Relaxed structures: LaRh2P2

One point defect at a time was put into LaRh2P2: La vacancy; Rh interstitial; La interstitial. The perfect cell has 30 atoms. Its lattice was held, and the atoms relaxed.

A neutral La vacancy in LaRh2P2 (P3221), 30-atom cell, relaxed in r2SCAN:
{"group": "C2", "cell": {"a": 11.654, "b": 6.729, "c": 14.161, "beta": 90.0}, "sites": [["La", "2a", 0, 0.605, 0], ["La", "4c", 0.1981, 0.2023, 0.339], ["La", "4c", 0.1987, 0.1971, 0.8313], ["P", "4c", 0.0589, 0.2775, 0.1446], ["P", "4c", 0.0611, 0.2917, 0.6397], ["P", "4c", 0.1068, 0.7663, 0.3158], ["P", "4c", 0.1117, 0.7719, 0.8069], ["P", "4c", 0.1635, 0.9407, 0.5199], ["P", "4c", 0.1706, 0.947, 0.0239], ["Rh", "2a", 0, 0.1231, 0], ["Rh", "2b", 0, 0.1383, 0.5], ["Rh", "4c", 0.0005, 0.5111, 0.7504], ["Rh", "4c", 0.0639, 0.9343, 0.1691], ["Rh", "4c", 0.0641, 0.9457, 0.6648], ["Rh", "4c", 0.2426, 0.2347, 0.5832], ["Rh", "4c", 0.2443, 0.2438, 0.0843]]}

A neutral La vacancy in LaRh2P2 (P3221), 30-atom cell, relaxed in PBEsol:
{"group": "C2", "cell": {"a": 11.551, "b": 6.669, "c": 14.043, "beta": 90.0}, "sites": [["La", "2b", 0, 0.6039, 0.5], ["La", "4c", 0.1984, 0.202, 0.8388], ["La", "4c", 0.1996, 0.1983, 0.3313], ["P", "4c", 0.0568, 0.2792, 0.6456], ["P", "4c", 0.0597, 0.2931, 0.1401], ["P", "4c", 0.1081, 0.768, 0.8166], ["P", "4c", 0.1134, 0.7745, 0.3083], ["P", "4c", 0.163, 0.936, 0.0188], ["P", "4c", 0.1704, 0.9447, 0.5233], ["Rh", "2a", 0, 0.1379, 0], ["Rh", "2b", 0, 0.1238, 0.5], ["Rh", "4c", 0.0013, 0.517, 0.2503], ["Rh", "4c", 0.0637, 0.9345, 0.6691], ["Rh", "4c", 0.0644, 0.9449, 0.1651], ["Rh", "4c", 0.2407, 0.2297, 0.0831], ["Rh", "4c", 0.2411, 0.2427, 0.5841]]}

A neutral Rh interstitial in LaRh2P2 (P3221), 30-atom cell, relaxed in r2SCAN:
31
Lattice="6.7287 0 0 -3.3643 5.8272 0 0 0 14.1612" pbc="T T T"
P -1.953 4.474 0.318
Rh 3.549 2.403 1.114
Rh -0.119 5.493 1.347
P 1.611 1.254 1.928
Rh -2.89 5.078 2.374
La -1.011 2.349 2.564
P 1.55 5.008 2.812
Rh 1.987 2.812 3.599
P 3.829 3.882 4.45
La 2.721 0.022 4.734
Rh 5.96 0.013 4.767
P 0.489 2.004 5.126
Rh -1.474 2.955 5.96
P 4.88 0.772 6.724
Rh 0.465 0.795 7.13
La 2.088 3.605 7.1
P -1.794 4.597 7.499
Rh 3.297 0.166 8.244
P 1.517 1.338 9.145
La 5.36 2.357 9.446
Rh 3.723 5.145 9.472
P 1.39 5.191 9.755
Rh 1.574 3.052 10.602
P 3.611 3.875 11.436
Rh 5.721 0.039 11.785
La 2.549 0.075 11.851
P 0.228 1.966 12.111
Rh 4.983 2.801 12.918
P 4.657 0.739 13.969
La 1.697 3.665 13.976
Rh 0.248 0.709 14.152

A neutral Rh interstitial in LaRh2P2 (P3221), 30-atom cell, relaxed in PBEsol:
31
Lattice="6.6688 0 0 -3.3344 5.7753 0 0 0 14.0434" pbc="T T T"
P -1.942 4.421 0.298
Rh 3.521 2.379 1.112
Rh -0.132 5.434 1.339
P 1.589 1.243 1.914
Rh -2.861 5.024 2.355
La -0.994 2.335 2.549
P 1.535 4.962 2.784
Rh 1.996 2.791 3.565
P 3.819 3.851 4.429
La 2.709 0.022 4.695
Rh 5.908 0.013 4.726
P 0.505 1.98 5.07
Rh -1.427 2.912 5.917
P 4.827 0.757 6.673
La 2.065 3.565 7.04
Rh 0.456 0.792 7.072
P -1.793 4.548 7.432
Rh 3.23 0.183 8.162
P 1.483 1.343 9.089
La 5.298 2.351 9.371
Rh 3.679 5.104 9.397
P 1.362 5.172 9.653
Rh 1.569 3.067 10.516
P 3.588 3.847 11.359
Rh 5.658 0.038 11.69
La 2.533 0.072 11.754
P 0.242 1.944 11.994
Rh 4.942 2.747 12.804
P 4.619 0.713 13.867
La 1.671 3.621 13.853
Rh 0.251 0.702 14.033

A neutral La interstitial in LaRh2P2 (P3221), 30-atom cell, relaxed in r2SCAN:
31
Lattice="6.7287 0 0 -3.3643 5.8272 0 0 0 14.1612" pbc="T T T"
P -2.029 4.33 0.29
Rh -0.057 5.273 1.122
P 1.692 1.142 1.191
Rh -2.732 5.259 2.305
La 3.78 2.132 2.38
La -0.149 2.714 2.569
P 1.686 5.172 2.701
Rh 1.845 3.406 4.301
P 3.975 4.191 4.398
Rh 5.971 0.261 4.69
La 2.747 0.124 4.881
P 0.459 2.072 5.324
Rh -1.632 2.919 5.9
P 4.875 0.787 6.741
Rh 0.444 0.757 7.172
La 2.062 3.649 7.233
P -1.823 4.545 7.466
Rh 3.229 0.153 8.199
P 1.477 1.298 9.157
La 5.289 2.302 9.388
Rh 3.7 5.101 9.445
P 1.31 5.128 9.695
Rh 1.419 2.991 10.604
P 3.522 3.779 11.333
Rh 2.238 5.788 11.657
La -0.958 5.753 11.835
P 0.059 1.94 12.056
Rh 4.76 2.653 12.902
P 4.566 0.539 13.746
La 1.871 3.534 13.796
Rh 0.12 0.594 13.931

A neutral La interstitial in LaRh2P2 (P3221), 30-atom cell, relaxed in PBEsol:
31
Lattice="6.6688 0 0 -3.3344 5.7753 0 0 0 14.0434" pbc="T T T"
P -2.024 4.294 0.283
Rh -0.062 5.2 1.136
P 1.713 1.137 1.156
Rh -2.688 5.231 2.295
La 3.766 2.123 2.368
La -0.136 2.665 2.54
P 1.683 5.117 2.663
Rh 1.846 3.376 4.263
P 3.953 4.167 4.368
Rh 5.901 0.263 4.645
La 2.733 0.129 4.817
P 0.464 2.048 5.274
Rh -1.622 2.861 5.836
P 4.819 0.758 6.697
Rh 0.433 0.741 7.111
La 2.027 3.606 7.178
P -1.827 4.484 7.384
Rh 3.162 0.142 8.121
P 1.45 1.303 9.092
La 5.228 2.291 9.309
Rh 3.667 5.061 9.371
P 1.296 5.105 9.599
Rh 1.419 2.999 10.521
P 3.501 3.757 11.26
Rh 2.213 5.747 11.564
La -0.944 5.705 11.746
P 0.071 1.932 11.948
Rh 4.726 2.612 12.8
P 4.508 0.528 13.659
La 1.855 3.503 13.682
Rh 0.107 0.601 13.825
